Ni12Hg3Sn (P4/mmm)

Ni12Hg3Sn was derived from Ni12Zn3Sn (P4/mmm; itself a constructed crystal) by replacing Zn by Hg.

Method
VASP relaxed the cell in PBEsol, with PBE PAW potentials (Ni, Sn_d, Hg), a 450 eV cutoff, Gaussian smearing of 0.1 eV. That geometry also served for r2SCAN (VASP) and TASK (VASP). A copy was also relaxed with the machine-learned potential MACE-MPA-0.

Computing times, on virtual CPUs of a shared Intel Xeon server
Method | k-points | One run
PBEsol (VASP) | 9×9×2 | not given
r2SCAN (VASP) | 9×9×2 | not given
TASK (VASP) | 9×9×2 | not given
MACE-MPA-0 | n/a | under 1 s on 1 CPU
PBEsol+DMFT (w2dynamics) | 10×10×2 | 20 min on 16 CPUs
One run is the wall time to compute the 16-atom cell from scratch, at fixed geometry with those k-points, plus any analysis of its bands, orbitals and charges, which differs between methods. DMFT's k-points and times are for primitive cells, which can have fewer atoms, and one run covers its bands and all the iterations of its loop.

TASK is a meta-GGA for band gaps, whose exchange depends strongly on the kinetic energy density, with LDA correlation. The density of states is a broadened average over interpolated bands, and can be 20% or more from the value at the Fermi level itself. The spins were started parallel, and another order may lie lower.

Structure
The crystal is tetragonal, P4/mmm (No. 123), with a = 3.694 Å, c = 14.754 Å. Its sites are Ni 1a (0, 0, 0), 1b (0, 0, 1/2), 2g (0, 0, 0.2510), 4i (0, 1/2, 0.1251), 4i (0, 1/2, 0.3771); Hg 1c (1/2, 1/2, 0), 2h (1/2, 1/2, 0.2505); Sn 1d (1/2, 1/2, 1/2).

Properties
Property | Method and value
Formation energy (eV/atom) | PBEsol gives 0.074, MACE-MPA-0 gives 0.118
Spin moment per atom (μB) | PBEsol gives 0.21, r2SCAN gives 0.30, TASK gives 0.31
Volume per atom (Å³) | PBEsol gives 12.58, MACE-MPA-0 gives 13.09
Bulk modulus (GPa) | MACE-MPA-0 gives 153
Density of states within 0.4 eV of E_F (states/eV per atom) | PBEsol gives 1.30, r2SCAN gives 0.94, TASK gives 0.96

It has no band gap in PBEsol, and the states at the Fermi level are mainly Ni d. Dynamical mean-field theory (PBEsol+DMFT in w2dynamics; U = 8.5 eV and J = 0.93 eV on Ni d) describes the paramagnet at 600 K. Such results depend on U and J. The paramagnet is a Fermi liquid. It has a mass enhancement of 2.1 and no large unscreened d moment.

Stability
At 0 K, MACE-MPA-0 finds no imaginary vibration in a supercell of 64 atoms. In PBEsol it is unstable against its elements.